Relaxed point defects in WN18 (P-3)

Each is one defect in a periodic cell, named by the atoms that it adds and removes. Nearby atoms may have rearranged, and its site needn't be the most stable one. Unless it was free, the lattice is the bulk crystal's, which may come from another functional.

One interstitial Na atom (N108NaW6, charge +1), loosely relaxed in r2SCAN+rVV10:
115
Lattice="9.2773 0 -7.2616 -4.6387 8.0344 -7.2616 4.6387 8.0344 7.2616" pbc="T T T"
N 8.101 4.386 -8.509
N 5.669 6.504 -8.537
N -0.266 6.847 -8.53
N 2.752 7.927 -8.501
N 5.454 9.704 -8.507
N 6.069 12.898 -8.534
N 5.188 5.475 -8.395
N 2.114 8.872 -8.393
N 6.588 9.788 -8.367
N 4.645 4.396 -8.3
N 7.795 9.839 -8.273
N 1.465 9.894 -8.332
W 0.027 10.691 -7.256
W 4.683 2.753 -7.232
W 9.221 10.685 -7.238
N 9.354 3.747 -6.183
N -1.437 6.093 -6.204
N 1.391 6.144 -6.189
N 7.898 6.184 -6.178
N 4.614 11.835 -6.202
N 5.994 14.295 -6.214
N 8.804 2.668 -6.106
N 2.581 6.29 -6.06
N -2.095 7.11 -6.126
N 4.154 10.731 -6.08
N 7.203 14.339 -6.122
N 8.318 1.639 -5.979
N 3.202 3.308 -6.005
N 5.926 3.739 -5.996
N 7.144 7.11 -6.044
N -2.744 8.045 -5.999
N 0.281 9.104 -6.023
N 9.452 9.143 -5.987
N 7.732 11.3 -5.983
N 1.272 11.675 -6.034
N 8.337 14.417 -5.987
N 3.699 6.473 -5.875
N 6.391 7.958 -5.855
N 3.767 9.663 -5.9
N 5.476 0.941 -4.961
N 2.72 2.908 -4.969
N 5.797 4.383 -4.983
N 0.944 8.901 -5.037
N 7.168 10.804 -5.045
N -1.907 10.86 -4.96
N 1.207 12.247 -4.97
N 10.353 12.3 -4.967
N 10.03 8.934 -4.944
N 1.564 8.652 -4.097
N 6.592 10.374 -4.142
N 5.994 0.646 -3.978
N 2.219 2.571 -3.992
N 5.731 5.014 -4.023
N 10.561 8.675 -3.959
N -2.405 10.541 -3.975
N 1.207 12.808 -3.966
N 10.335 12.896 -3.985
Na 4.748 8.54 -3.664
N -1.072 3.196 -3.28
N 8.174 3.195 -3.278
N 11.722 5.521 -3.296
N -1.251 7.417 -3.301
N 7.061 13.41 -3.308
N 3.277 15.393 -3.293
N 2.527 5.585 -3.221
N 7.711 7.516 -3.19
N 3.653 10.916 -3.132
N -1.092 3.787 -2.295
N 8.125 3.807 -2.307
N 2.018 5.215 -2.258
N 11.204 5.222 -2.315
N -0.739 7.152 -2.306
N 8.334 7.24 -2.26
N 6.572 13.116 -2.31
N 3.804 15.113 -2.311
N 3.546 11.616 -2.22
N 5.506 6.459 -1.371
N 2.831 8.073 -1.401
N 5.619 9.556 -1.375
N 0.923 1.643 -1.282
N 8.009 4.437 -1.28
N -0.184 6.939 -1.252
N 9.005 7.011 -1.286
N 12.024 8.026 -1.274
N 3.378 12.334 -1.271
N 6.106 12.759 -1.252
N 0.966 14.411 -1.285
N 2.056 1.741 -1.153
N 1.532 4.782 -1.24
N 5.103 5.398 -1.2
N 2.095 8.934 -1.207
N 6.735 9.774 -1.198
N 0.472 13.386 -1.155
N 3.265 1.81 -1.07
N 4.632 4.294 -1.083
N 11.386 8.968 -1.145
N 1.36 9.879 -1.073
N 7.917 9.949 -1.077
N 10.741 9.992 -1.062
N -0.086 12.312 -1.072
W 9.232 5.431 -0.051
W 0.052 5.38 -0.016
W 4.638 13.343 -0.027
N 7.788 6.229 1.013
N 4.653 11.69 1.035
N 1.464 6.233 1.056
N 2.673 6.291 1.135
N 7.126 7.239 1.112
N 4.088 10.62 1.114
N 3.588 9.598 1.241
N 1.156 11.693 1.25
N 3.208 3.208 1.257
N 3.808 6.377 1.26
N 6.476 8.17 1.256
N 9.559 9.221 1.254

One interstitial Co atom (CoN108W6, charge +3), loosely relaxed in r2SCAN+rVV10:
115
Lattice="9.2773 0 -7.2616 -4.6387 8.0344 -7.2616 4.6387 8.0344 7.2616" pbc="T T T"
N 8.047 4.331 -8.483
N 5.651 6.405 -8.497
N -0.268 6.942 -8.487
N 2.736 7.99 -8.487
N 5.546 9.698 -8.51
N 6.142 12.822 -8.491
N 5.146 5.386 -8.367
N 2.095 8.93 -8.367
N 6.68 9.781 -8.376
N 4.565 4.323 -8.282
N 7.891 9.821 -8.286
N 1.455 9.96 -8.29
W 4.571 2.694 -7.197
W 9.296 10.651 -7.202
W 0.042 10.769 -7.195
N 8.604 1.467 -6.155
N 8.98 2.578 -6.19
N 1.425 6.175 -6.221
N 7.855 6.184 -6.227
N -2.257 7.01 -6.19
N -3.03 7.891 -6.154
N 4.636 11.737 -6.225
N 7.199 14.517 -6.188
N 9.344 3.697 -6.125
N -1.471 6.134 -6.13
N 2.622 6.29 -6.056
N 7.155 7.162 -6.062
N 4.132 10.645 -6.061
N 6.049 14.266 -6.13
N 8.347 14.754 -6.147
N 3.15 3.233 -5.954
N 5.854 3.641 -6.005
N 0.223 9.184 -6.005
N 9.532 9.153 -5.953
N 7.83 11.286 -6.013
N 1.223 11.729 -5.958
N 3.745 6.417 -5.875
N 6.482 8.069 -5.881
N 3.677 9.611 -5.88
N 5.484 0.929 -4.985
N 5.878 4.282 -4.98
N 0.77 8.847 -4.98
N -1.941 10.863 -4.976
N 7.272 10.989 -4.982
N 10.366 12.322 -4.986
N 2.66 2.786 -4.937
N 10.157 8.948 -4.933
N 1.086 12.369 -4.936
N 6.02 0.711 -3.993
N 2.15 2.412 -3.98
N 5.946 4.905 -4.017
N 1.28 8.481 -4.018
N 10.73 8.69 -3.973
N -2.393 10.506 -3.984
N 6.706 10.737 -4.014
N 10.29 12.892 -3.993
N 1.023 12.991 -3.974
N 8.252 3.077 -3.288
N -1.017 3.177 -3.271
N 11.666 5.565 -3.276
N -1.455 7.381 -3.29
N 7.128 13.658 -3.282
N 3.256 15.363 -3.272
N 2.573 5.331 -3.25
N 7.996 7.591 -3.243
N 3.335 11.168 -3.246
N -1.092 3.748 -2.278
N 8.189 3.7 -2.327
N 2.006 5.078 -2.283
N 11.214 5.207 -2.284
N -0.881 7.122 -2.33
N 8.506 7.223 -2.281
N 3.402 11.79 -2.282
N 6.618 13.285 -2.324
N 3.792 15.146 -2.281
N 5.598 6.462 -1.384
N 2.793 8.004 -1.381
N 5.533 9.653 -1.389
N 8.052 4.341 -1.305
N 1.448 4.78 -1.252
N -0.256 6.918 -1.31
N 9.052 6.884 -1.257
N 3.425 12.429 -1.255
N 6.13 12.839 -1.306
N 5.143 5.428 -1.204
N 2.12 8.911 -1.201
N 6.655 9.781 -1.207
N 0.927 1.315 -1.119
N 2.075 1.552 -1.076
N 3.225 1.802 -1.133
N 12.307 8.178 -1.114
N 11.534 9.06 -1.076
N 10.749 9.936 -1.135
N -0.067 12.373 -1.142
N 0.297 13.492 -1.078
N 0.673 14.602 -1.115
N 4.639 4.335 -1.04
N 1.42 9.889 -1.038
N 7.853 9.896 -1.043
W 9.236 5.299 -0.072
W -0.014 5.42 -0.067
W 4.704 13.377 -0.071
N 7.825 6.106 1.024
N 1.385 6.249 1.023
N 4.712 11.746 1.022
N 2.596 6.288 1.114
N 7.186 7.137 1.101
N 4.131 10.682 1.106
N 3.131 3.247 1.23
N 3.73 6.37 1.248
N 6.545 8.078 1.221
N 9.546 9.133 1.221
N 3.626 9.663 1.235
N 1.227 11.739 1.218
Co 4.638 8.033 7.259

One interstitial Co atom (CoN108W6, charge +1, atomic moments summing to 1.9 μB), loosely relaxed in r2SCAN+rVV10:
115
Lattice="9.2773 0 -7.2616 -4.6387 8.0344 -7.2616 4.6387 8.0344 7.2616" pbc="T T T"
N 1.303 8.382 -11.211
N 6.739 10.591 -11.209
N 3.095 6.27 -9.791
N 2.336 5.644 -9.165
Co 4.463 7.699 -9.181
N 3.048 8.919 -9.008
N 5.857 8.984 -8.973
N 2.096 9.499 -8.71
N 5.648 6.219 -8.591
N 6.874 9.415 -8.631
N 7.998 4.288 -8.519
N -0.296 7.023 -8.531
N 1.147 10.18 -8.488
N 6.115 12.695 -8.478
N 4.801 4.044 -8.366
N 5.265 5.132 -8.44
N 7.955 9.841 -8.37
W 9.224 5.282 -7.27
W -0.045 5.443 -7.332
W 4.672 13.309 -7.224
N 1.358 6.317 -6.257
N 9.277 3.628 -6.219
N 7.776 6.058 -6.169
N -1.482 6.163 -6.228
N 2.569 6.33 -6.248
N 3.715 6.376 -6.198
N 3.622 9.533 -6.155
N 4.122 10.565 -6.192
N 4.674 11.642 -6.179
N 8.752 2.552 -6.057
N 3.153 3.073 -6.104
N 7.162 7.1 -6.106
N -2.135 7.177 -6.103
N 0.109 9.277 -6.109
N 7.85 11.286 -6.059
N 1.097 11.818 -6.092
N 6.089 14.112 -6.122
N 6.555 8.067 -5.999
N 9.603 9.16 -6.042
N 7.285 14.227 -5.987
N 5.85 3.443 -5.943
N -2.786 8.103 -5.934
N 8.29 1.524 -5.842
N 8.41 14.372 -5.807
N 0.732 9.093 -5.085
N 2.655 2.8 -5.035
N 5.646 4.146 -4.977
N 10.16 8.946 -4.989
N 10.452 12.298 -4.999
N 1.082 12.351 -5.006
N 5.407 0.642 -4.924
N -2.069 10.975 -4.923
N 7.466 11.168 -4.921
N 5.511 4.819 -4.056
N 1.312 8.859 -4.12
N 2.132 2.572 -4.036
N 10.678 8.683 -3.995
N 1.128 12.884 -3.987
N 10.397 12.878 -4.007
N 7.035 11.106 -3.854
N 8.248 3.507 -3.399
N -1.241 7.227 -3.353
N 3.629 11.186 -3.357
N -1.1 3.136 -3.308
N 2.286 5.561 -3.343
N 8.009 7.284 -3.266
N 11.678 5.464 -3.233
N 1.82 5.206 -2.353
N 3.614 11.812 -2.396
N -1.161 3.709 -2.313
N 8.163 3.913 -2.325
N 11.206 5.09 -2.255
N -0.801 7.03 -2.308
N 8.529 7.021 -2.276
N 3.706 15.299 -2.271
N 5.616 9.765 -1.384
N 3.527 12.454 -1.374
N 0.687 1.567 -1.325
N 1.385 4.79 -1.304
N 5.619 6.48 -1.326
N 2.757 7.971 -1.336
N 6.21 12.988 -1.303
N 1.8 1.785 -1.162
N 8.021 4.293 -1.184
N 5.019 5.516 -1.167
N 9.088 6.812 -1.222
N -0.35 6.896 -1.194
N 12.152 7.732 -1.239
N 2.136 8.925 -1.197
N 6.751 9.748 -1.238
N 1.03 14.47 -1.245
N 11.487 8.65 -1.073
N 7.958 9.69 -1.124
N 1.51 9.958 -1.1
N 0.005 12.354 -1.095
N 0.547 13.436 -1.148
N 2.988 1.981 -1.049
N 4.348 4.515 -1.044
N 10.807 9.643 -0.948
W 4.4 2.841 -0.011
W 9.335 10.45 0.049
W 0.049 10.715 -0.013
N 4.674 11.83 0.992
N 1.336 6.134 1.073
N 7.889 6.095 1.111
N 7.177 7.077 1.144
N 4.166 10.731 1.072
N 2.533 6.293 1.178
N 6.484 7.985 1.224
N 3.713 9.687 1.199
N 1.297 11.717 1.21
N 3.015 3.388 1.31
N 3.653 6.474 1.338
N 9.459 8.918 1.312
N 7.76 7.546 4.043

One interstitial Co atom (CoN108W6, charge -1), loosely relaxed in r2SCAN+rVV10:
115
Lattice="9.2773 0 -7.2616 -4.6387 8.0344 -7.2616 4.6387 8.0344 7.2616" pbc="T T T"
N 5.55 9.566 -8.64
N 8.096 4.287 -8.454
N 5.651 6.328 -8.503
N 2.791 8.008 -8.502
N 6.673 9.728 -8.484
N 6.062 12.689 -8.52
N 4.565 4.241 -8.37
N 5.139 5.307 -8.411
N -0.273 7.012 -8.431
N 2.138 8.942 -8.385
N 7.876 9.859 -8.385
N 1.465 9.947 -8.324
W 4.563 13.286 -7.269
W -0.025 5.479 -7.152
N 4.451 11.695 -6.391
N 3.999 10.488 -6.234
N 6 14.156 -6.183
N 8.777 2.592 -6.089
N 5.869 3.65 -6.066
N 9.363 3.653 -6.15
N 7.89 6.067 -6.129
N -1.464 6.277 -6.082
N 1.401 6.298 -6.075
N 2.612 6.33 -6.053
N 7.23 7.081 -6.1
N 9.524 9.178 -6.052
N 7.769 11.279 -6.093
N 7.198 14.237 -6.115
N 8.255 1.58 -5.986
N 3.154 3.216 -6.006
N 3.753 6.406 -5.971
N -2.165 7.259 -6.009
N 6.576 8.019 -6.031
N 0.24 9.19 -6.019
N 1.241 11.729 -6.021
N 8.34 14.341 -5.997
N -2.847 8.174 -5.891
N 4.101 9.742 -5.273
N 7.07 10.851 -5.223
N 5.459 0.844 -4.959
N 2.698 2.84 -4.952
N 5.719 4.239 -5.019
N 0.808 8.996 -4.97
N 10.142 8.999 -5.028
N -1.88 10.933 -4.974
N 10.395 12.309 -4.983
N 1.216 12.284 -4.95
N 6.418 10.507 -4.321
N 10.716 8.771 -4.057
N 6.002 0.552 -3.987
N 2.216 2.523 -3.957
N 5.63 4.822 -4.032
N 1.335 8.743 -3.978
N -2.32 10.59 -3.97
N 10.389 12.857 -3.972
N 1.261 12.836 -3.941
Co 4.845 9.88 -3.687
N 8.157 3.087 -3.318
N 8.003 7.409 -3.283
N 6.94 13.308 -3.273
N 3.318 15.39 -3.256
N -1.054 3.117 -3.237
N 2.435 5.545 -3.248
N 11.651 5.561 -3.219
N -1.353 7.35 -3.204
N 3.555 11.008 -2.98
N 8.08 3.771 -2.391
N 11.161 5.148 -2.261
N 1.964 5.18 -2.264
N 8.527 7.158 -2.283
N -1.085 3.698 -2.245
N -0.814 7.079 -2.224
N 6.504 13.128 -2.222
N 3.826 15.193 -2.243
N 3.531 11.747 -2.074
N 5.692 9.538 -1.999
N 6.737 9.697 -1.511
N 7.939 4.493 -1.438
N 5.564 6.503 -1.368
N 0.923 1.638 -1.252
N 2.737 7.97 -1.255
N 12.085 7.974 -1.287
N 1.002 14.499 -1.26
N 1.519 4.754 -1.224
N 5.131 5.456 -1.203
N -0.235 6.863 -1.185
N 9.083 6.96 -1.232
N 2.078 8.905 -1.157
N 11.393 8.877 -1.153
N 3.42 12.502 -1.155
N 0.518 13.463 -1.181
N 2.056 1.766 -1.146
N 3.262 1.867 -1.092
N 4.635 4.356 -1.092
N 7.84 9.826 -1.077
N 1.435 9.927 -1.12
N 10.69 9.861 -1.068
N -0.016 12.378 -1.148
N 6.113 12.895 -1.102
W 4.662 2.728 -0.011
W 0.047 5.293 0.041
W 9.256 10.643 0.007
W -0.014 10.739 -0.045
N 7.741 6.116 1.044
N 1.446 6.156 1.112
N 7.154 7.172 1.058
N 6.547 8.145 1.13
N 4.161 10.751 1.146
N 3.171 3.293 1.22
N 2.648 6.267 1.205
N 3.719 9.692 1.164
N 1.19 11.762 1.204
N 4.654 11.856 1.186
N 3.777 6.402 1.346
N 9.507 9.123 1.278

One interstitial Co atom (CoN108W6, atomic moments summing to 1.1 μB), loosely relaxed in r2SCAN+rVV10:
115
Lattice="9.2773 0 -7.2616 -4.6387 8.0344 -7.2616 4.6387 8.0344 7.2616" pbc="T T T"
N 5.551 9.572 -8.595
N 8.094 4.31 -8.466
N 5.659 6.347 -8.483
N 2.776 7.992 -8.472
N 6.046 12.705 -8.538
N 4.572 4.258 -8.352
N 5.147 5.325 -8.393
N -0.277 6.974 -8.44
N 2.122 8.927 -8.368
N 6.674 9.727 -8.439
N 7.878 9.85 -8.339
N 1.452 9.934 -8.317
W 4.533 13.288 -7.306
W 0.014 5.486 -7.145
N 4.445 11.674 -6.383
N 9.35 3.663 -6.155
N 4.026 10.502 -6.186
N 5.967 14.122 -6.182
N 8.773 2.597 -6.097
N 5.883 3.651 -6.055
N 7.883 6.09 -6.135
N -1.427 6.258 -6.08
N 1.436 6.303 -6.095
N 7.232 7.104 -6.064
N 9.539 9.189 -6.052
N 7.77 11.318 -6.081
N 7.165 14.231 -6.128
N 8.259 1.58 -5.995
N 3.159 3.228 -6.003
N 2.647 6.34 -6.037
N -2.157 7.224 -6.017
N 0.227 9.161 -6.015
N 1.232 11.701 -6.019
N 8.306 14.351 -6.019
N 3.784 6.42 -5.933
N 6.587 8.046 -5.949
N -2.862 8.119 -5.901
N 4.058 9.645 -5.346
N 7.072 10.95 -5.194
N 5.457 0.834 -4.958
N 2.7 2.838 -4.954
N 5.737 4.246 -5.012
N 0.82 8.998 -4.975
N 10.158 9.006 -5.026
N -1.89 10.907 -4.963
N 10.365 12.318 -4.994
N 1.205 12.26 -4.948
N 6.383 10.692 -4.295
N 10.728 8.777 -4.055
N 5.989 0.529 -3.985
N 2.214 2.51 -3.965
N 5.652 4.837 -4.028
N 1.375 8.782 -3.99
N -2.331 10.56 -3.96
N 10.345 12.877 -3.99
N 1.247 12.813 -3.941
Co 4.839 9.699 -3.672
N 8.147 3.05 -3.326
N -1.069 3.158 -3.259
N 2.43 5.543 -3.251
N 8.018 7.436 -3.29
N 3.291 15.363 -3.251
N 11.65 5.553 -3.24
N -1.336 7.363 -3.217
N 7.005 13.456 -3.231
N 3.691 11.13 -3.007
N 8.072 3.746 -2.409
N -1.095 3.731 -2.262
N 11.155 5.148 -2.283
N 1.961 5.179 -2.265
N 8.531 7.168 -2.29
N -0.799 7.094 -2.236
N 6.527 13.2 -2.218
N 3.809 15.159 -2.247
N 3.548 11.791 -2.063
N 5.72 9.418 -1.979
N 7.935 4.479 -1.464
N 6.761 9.635 -1.506
N 5.573 6.477 -1.373
N 0.91 1.628 -1.265
N 2.784 8.011 -1.311
N 12.073 7.977 -1.292
N 0.976 14.473 -1.266
N 1.518 4.754 -1.224
N 5.129 5.435 -1.203
N -0.221 6.881 -1.195
N 9.078 6.957 -1.237
N 2.107 8.93 -1.187
N 11.388 8.885 -1.156
N 0.494 13.439 -1.179
N 2.043 1.752 -1.148
N 3.249 1.849 -1.084
N 4.623 4.341 -1.084
N 7.853 9.818 -1.072
N 1.439 9.936 -1.122
N 10.691 9.874 -1.066
N -0.036 12.349 -1.141
N 3.338 12.478 -1.112
N 6.075 12.873 -1.142
W -0.002 10.726 -0.05
W 4.642 2.714 -0.006
W 0.047 5.306 0.038
W 9.264 10.661 0.023
N 7.724 6.104 1.012
N 1.446 6.169 1.103
N 7.136 7.16 1.053
N 6.537 8.135 1.144
N 4.171 10.754 1.132
N 3.163 3.272 1.234
N 2.649 6.272 1.189
N 3.718 9.702 1.16
N 1.177 11.755 1.199
N 4.68 11.855 1.158
N 3.78 6.401 1.325
N 9.516 9.126 1.275

One interstitial Co atom (CoN108W6, charge +2, atomic moments summing to 2.9 μB), loosely relaxed in r2SCAN+rVV10:
115
Lattice="9.2773 0 -7.2616 -4.6387 8.0344 -7.2616 4.6387 8.0344 7.2616" pbc="T T T"
N 5.645 6.421 -8.514
N 2.75 7.976 -8.505
N 5.526 9.683 -8.528
N 6.116 12.819 -8.465
N 8.052 4.345 -8.439
N 5.119 5.413 -8.381
N -0.251 6.916 -8.448
N 2.126 8.928 -8.384
N 6.661 9.746 -8.392
N 4.516 4.363 -8.288
N 7.871 9.765 -8.295
N 1.506 9.968 -8.302
W 4.542 2.721 -7.222
W 9.282 10.613 -7.229
W 0.077 10.773 -7.214
N 1.494 6.142 -6.227
N 7.858 6.253 -6.223
N 4.586 11.706 -6.225
N 8.563 1.595 -6.113
N 8.932 2.697 -6.128
N 9.328 3.815 -6.087
N -1.355 6.1 -6.093
N 2.689 6.269 -6.07
N -2.129 6.998 -6.134
N 7.149 7.225 -6.073
N -2.902 7.865 -6.113
N 4.088 10.612 -6.074
N 5.968 14.199 -6.108
N 7.133 14.419 -6.14
N 8.271 14.654 -6.116
N 5.846 3.67 -6.042
N 0.252 9.172 -6.037
N 7.814 11.278 -6.044
N 3.146 3.246 -5.932
N 3.809 6.413 -5.881
N 6.465 8.125 -5.89
N 9.523 9.144 -5.935
N 3.642 9.574 -5.89
N 1.245 11.727 -5.943
N 5.467 0.948 -5.024
N 5.863 4.289 -5.004
N 0.786 8.85 -5.001
N -1.917 10.866 -5.008
N 7.279 10.976 -5.003
N 10.363 12.302 -5.028
N 2.65 2.794 -4.923
N 10.155 8.939 -4.922
N 1.105 12.375 -4.929
N 6.006 0.728 -4.033
N 2.137 2.411 -3.97
N 5.93 4.897 -4.03
N 1.284 8.49 -4.029
N 10.736 8.681 -3.967
N -2.376 10.509 -4.017
N 6.728 10.725 -4.025
N 10.287 12.87 -4.032
N 1.037 13.006 -3.973
N 8.24 3.062 -3.291
N -1.462 7.39 -3.296
N 7.141 13.658 -3.293
N -1.012 3.199 -3.231
N 2.553 5.344 -3.241
N 11.651 5.562 -3.245
N 7.991 7.584 -3.234
N 3.348 11.174 -3.234
N 3.271 15.342 -3.231
N 8.171 3.693 -2.335
N 2.001 5.092 -2.264
N 11.192 5.204 -2.255
N -0.879 7.132 -2.342
N 8.49 7.222 -2.263
N 3.415 11.781 -2.26
N 6.627 13.276 -2.341
N -1.088 3.768 -2.236
N 3.81 15.122 -2.24
N 5.635 6.496 -1.373
N 2.81 7.947 -1.374
N 5.468 9.658 -1.382
N 8.032 4.342 -1.321
N -0.246 6.926 -1.329
N 6.132 12.825 -1.331
N 3.309 1.871 -1.156
N 1.465 4.79 -1.223
N 5.188 5.458 -1.19
N 9.024 6.898 -1.228
N 12.177 8.205 -1.152
N 2.126 8.847 -1.192
N 6.588 9.802 -1.193
N 10.63 9.972 -1.171
N -0.052 12.254 -1.177
N 3.431 12.4 -1.221
N 0.712 14.474 -1.151
N 1.006 1.417 -1.149
N 2.144 1.651 -1.124
N 11.405 9.073 -1.131
N 0.344 13.373 -1.136
N 4.69 4.363 -1.039
N 1.418 9.819 -1.043
N 7.783 9.929 -1.036
Co -0.001 0.001 -0.002
W 9.2 5.298 -0.049
W 0 5.457 -0.037
W 4.734 13.348 -0.04
N 7.771 6.1 1.038
N 1.406 6.306 1.032
N 4.761 11.707 1.027
N 2.616 6.325 1.129
N 7.151 7.14 1.12
N 4.157 10.657 1.119
N 3.159 3.25 1.202
N 6.528 8.093 1.24
N 9.529 9.154 1.183
N 1.224 11.725 1.175
N 3.751 6.388 1.266
N 3.631 9.649 1.25

One interstitial O atom (N108OW6, charge -2), loosely relaxed in r2SCAN+rVV10:
115
Lattice="9.2773 0 -7.2616 -4.6387 8.0344 -7.2616 4.6387 8.0344 7.2616" pbc="T T T"
N 5.579 9.28 -8.797
N -0.188 6.945 -8.504
N 2.753 8 -8.464
N 6.641 9.603 -8.523
N 4.638 4.168 -8.402
N 8.083 4.324 -8.384
N 5.177 5.251 -8.384
N 5.661 6.289 -8.412
N 2.127 8.955 -8.383
N 7.793 9.9 -8.296
N 1.492 9.985 -8.348
N 6.095 12.638 -8.343
W 0.082 5.4 -7.281
W 9.168 10.786 -7.271
W 9.271 5.361 -7.118
W 4.409 13.287 -7.011
N 4.828 11.248 -6.716
N 7.163 14.299 -6.25
N 8.304 14.467 -6.317
N -1.352 6.177 -6.169
N 1.484 6.246 -6.183
N 4.105 10.414 -6.226
N 3.244 3.16 -6.065
N 5.966 3.581 -6.12
N 9.345 3.711 -6.069
N 2.688 6.257 -6.06
N -2.033 7.176 -6.102
N 0.251 9.21 -6.059
N 8.814 2.622 -6.015
N 7.826 6.112 -6.024
N -2.702 8.099 -5.984
N 9.466 9.21 -6.029
N 7.792 11.366 -5.97
N 1.249 11.757 -5.999
N 5.991 14.13 -6.035
N 8.34 1.585 -5.917
N 3.821 6.301 -5.894
N 7.167 7.125 -5.932
N 6.519 8.062 -5.806
N 3.483 9.529 -5.815
O 3.807 13.172 -5.383
N 2.794 2.864 -4.983
N 5.81 4.047 -5.014
N 0.713 8.982 -4.966
N 10.095 9.087 -5.002
N -1.817 10.936 -4.989
N 7.243 11.008 -4.959
N 1.18 12.386 -4.972
N 10.384 12.37 -5.027
N 5.502 0.832 -4.949
N 6.012 0.573 -3.951
N 2.31 2.633 -3.965
N 5.708 4.52 -3.971
N 10.684 8.915 -4.03
N -2.207 10.541 -3.983
N 6.687 10.713 -3.996
N 1.17 12.995 -3.998
N 10.349 12.952 -4.034
N 1.141 8.693 -3.937
N 8.448 3.103 -3.154
N -1.015 3.303 -3.242
N 2.271 5.584 -3.232
N -1.405 7.257 -3.174
N 7.23 13.637 -3.233
N 3.267 15.572 -3.196
N 11.457 5.565 -3.115
N 3.497 11.049 -3.137
N 8.191 7.302 -3.049
N 6.704 13.287 -2.273
N -1.072 3.817 -2.213
N 8.235 3.76 -2.229
N 1.861 5.255 -2.209
N -0.886 7.063 -2.165
N 3.53 11.717 -2.204
N 3.833 15.25 -2.25
N 11.076 5.119 -2.112
N 8.766 7.105 -2.063
N 5.127 6.558 -1.865
N 4.91 5.511 -1.455
N 12.342 8.086 -1.525
N 7.914 4.451 -1.296
N 11.567 8.894 -1.29
N 5.557 9.635 -1.264
N 6.2 12.87 -1.254
N 1.1 14.427 -1.291
N 0.948 1.768 -1.217
N 2.612 7.999 -1.159
N 6.696 9.699 -1.157
N 3.492 12.408 -1.209
N 0.543 13.433 -1.191
N 2.089 1.849 -1.127
N 3.295 1.9 -1.089
N 4.638 4.389 -1.092
N 1.49 4.874 -1.123
N -0.336 6.924 -1.097
N 1.984 8.956 -1.097
N 7.904 9.735 -1.094
N 10.766 9.788 -1.111
N 1.352 9.987 -1.087
N -0.074 12.393 -1.126
N 9.394 6.953 -1.042
W 4.712 2.79 -0.014
W 9.338 10.549 -0.043
N 7.153 6.339 0.114
N 6.884 7.281 0.82
N 4.78 11.802 1.097
N 3.185 3.345 1.206
N 1.377 6.232 1.211
N 4.188 10.747 1.159
N 1.206 11.779 1.185
N 2.583 6.329 1.286
N 9.596 9.074 1.257
N 3.661 9.735 1.265
N 3.716 6.456 1.397
N 6.528 8.213 1.415

One interstitial O atom (N108OW6, atomic moments summing to 1.6 μB), loosely relaxed in r2SCAN+rVV10:
115
Lattice="9.2773 0 -7.2616 -4.6387 8.0344 -7.2616 4.6387 8.0344 7.2616" pbc="T T T"
N 6.599 10.592 -11.299
N 8.009 4.392 -8.687
N 5.602 6.428 -8.583
N 5.12 5.397 -8.458
N 2.773 7.93 -8.548
N 5.528 9.758 -8.523
N 4.574 4.317 -8.382
N -0.261 6.878 -8.441
N 2.041 8.793 -8.364
N 6.667 9.831 -8.422
N 7.877 9.871 -8.371
N 6.224 12.92 -8.32
N 1.296 9.734 -8.238
W -0.103 10.619 -7.208
W 4.768 13.483 -7.049
N 9.31 3.62 -6.449
N 8.731 2.57 -6.287
N 7.857 6.084 -6.309
N 7.212 7.103 -6.186
N 8.228 1.564 -6.063
N 5.866 3.699 -6.089
N -1.464 6.117 -6.129
N 1.395 6.185 -6.141
N 2.604 6.274 -6.111
N -2.144 7.12 -6.091
N 9.537 9.067 -6.069
N 1.176 11.668 -6.059
N 4.734 11.81 -6.051
N 3.153 3.274 -6.031
N 3.74 6.392 -6.03
N -2.812 8.046 -6.003
N 6.573 8.041 -6.027
N 4.184 10.73 -6.023
N 7.838 11.225 -6.016
N 6.106 14.394 -5.957
N 7.325 14.364 -5.97
N 0.124 9.132 -5.889
N 3.695 9.696 -5.948
N 8.467 14.414 -5.903
N 5.419 1.026 -4.957
N 2.726 2.865 -4.975
N 5.789 4.281 -5.034
N 10.11 8.818 -5.033
N 7.377 10.836 -4.969
N -2.109 10.901 -4.988
N 10.406 12.235 -4.965
N 1.095 12.251 -5
N 0.792 8.923 -4.904
N 10.642 8.52 -4.058
N 5.946 0.845 -3.951
N 2.277 2.52 -3.975
N 8.55 4.128 -3.973
N 5.78 4.863 -4.04
N 1.403 8.666 -3.965
N 6.886 10.51 -3.981
N 1.072 12.824 -4.004
N 10.339 12.829 -3.983
O 9.158 5.11 -3.824
N 2.542 5.54 -3.362
N -1.408 7.453 -3.315
N 3.559 11.198 -3.231
N 7.055 13.487 -3.215
N 3.295 15.429 -3.211
N 11.838 5.439 -3.134
N 7.877 7.493 -3.096
N -1.178 3.69 -2.405
N 1.997 5.181 -2.416
N -0.84 7.165 -2.358
N 3.506 11.773 -2.237
N 6.562 13.163 -2.228
N 3.817 15.142 -2.227
N 11.35 5.191 -2.118
N 8.411 7.161 -2.131
N 7.626 3.568 -1.755
N 0.813 1.575 -1.372
N 1.47 4.75 -1.417
N -0.227 6.923 -1.344
N 2.782 7.938 -1.278
N 11.991 7.959 -1.264
N 5.484 9.626 -1.297
N 0.993 14.45 -1.278
N 1.937 1.68 -1.174
N 5.668 6.261 -1.214
N 2.122 8.867 -1.165
N 11.323 8.884 -1.17
N 6.613 9.761 -1.161
N 3.387 12.35 -1.181
N 6.096 12.776 -1.18
N 4.543 4.191 -1.109
N 5.131 5.251 -1.139
N 9.003 6.877 -1.119
N 1.453 9.876 -1.102
N 7.816 9.866 -1.078
N 10.647 9.889 -1.124
N 0.025 12.315 -1.056
N 0.541 13.406 -1.14
N 3.135 1.741 -1.017
N 8.085 4.294 -1.027
W 0.005 5.308 -0.181
W 0.034 10.664 -0.001
W 9.236 10.722 -0.034
W 4.611 13.351 0.054
N 1.401 6.102 0.949
N 2.601 6.186 1.093
N 4.657 11.715 1.134
N 9.502 9.191 1.24
N 3.665 9.58 1.246
N 4.132 10.622 1.164
N 3.082 3.24 1.267
N 7.887 6.21 1.256
N 3.726 6.304 1.278
N 7.174 7.182 1.266
N 6.469 8.092 1.314
N 1.261 11.628 1.259
N 3.487 11.05 3.925
